Tetragonal Ta2Co12AlGa from first principles

Ta2Co12AlGa was built from TaCo6Ga (P4/mmm; itself a constructed crystal) by replacing 50% of the Ga by Al in an ordered pattern.

The geometry is from PBEsol (VASP, 450 eV cutoff) under symmetry constraints. Single-point runs followed with r2SCAN (VASP). Values from the machine-learned potential SevenNet-0 follow a separate relaxation.

Computing times, on virtual CPUs of a shared Intel Xeon server
Method | k-points | One run
PBEsol (VASP) | 7×7×7 | not given
r2SCAN (VASP) | 7×7×7 | not given
SevenNet-0 | n/a | under 1 s on 1 CPU
PBEsol+DMFT (w2dynamics) | 8×8×8 | 12 min on 16 CPUs
One run is the wall time to compute the 16-atom cell from scratch, at fixed geometry with those k-points, plus any analysis of its bands, orbitals and charges, which differs between methods. DMFT's k-points and times are for primitive cells, which can have fewer atoms, and one run covers its bands and all the iterations of its loop.

The anisotropy is the energy with the spins across an axis, as a mean over such directions, less that with them along it. Here that axis is the crystal's main axis of symmetry. It is the spin-orbit part alone, with no dipolar or shape energy, for a perfectly ordered crystal at 0 K, from the magnetic force theorem on a finer k-mesh than the one listed (in the first method, 13×13×13). In tests on 17 metals, PBEsol gave the measured sign for 16, but came within a factor of two for only 10. The spins were started parallel, and another order may lie lower.

Method | Formation energy (eV/atom) | Spin moment per atom (μB) | Volume per atom (Å³) | Magnetocrystalline anisotropy (positive for an easy axis), in meV/atom
PBEsol | −0.201 | 0.64 | 11.29 | 0.004
SevenNet-0 | −0.223 | n/a | 11.72 | n/a
r2SCAN | n/a | 0.72 | n/a | n/a

It has no band gap in PBEsol, and the states at the Fermi level are mainly Co d. In GPAW, PBEsol converged to another spin state. Dynamical mean-field theory (PBEsol+DMFT in w2dynamics; U = 7.3 eV and J = 0.88 eV on Co d) describes the paramagnet at 600 K. Such results depend on U and J. The paramagnet is a Fermi liquid. It has a mass enhancement of 1.9 and unscreened d moments of up to 0.8 μB.

At 0 K, SevenNet-0 finds no imaginary vibration in a supercell of 64 atoms.

{"space_group": "I4/mmm (No. 139)", "abc_angstrom": [5.092, 5.092, 13.936], "angles": [90, 90, 90], "sites": [["Co", "4d", 0, 0.5, 0.25], ["Co", "4c", 0, 0.5, 0], ["Co", "16m", 0.2504, 0.2504, 0.1205], ["Al", "2a", 0, 0, 0], ["Ga", "2b", 0, 0, 0.5], ["Ta", "4e", 0, 0, 0.2487]]}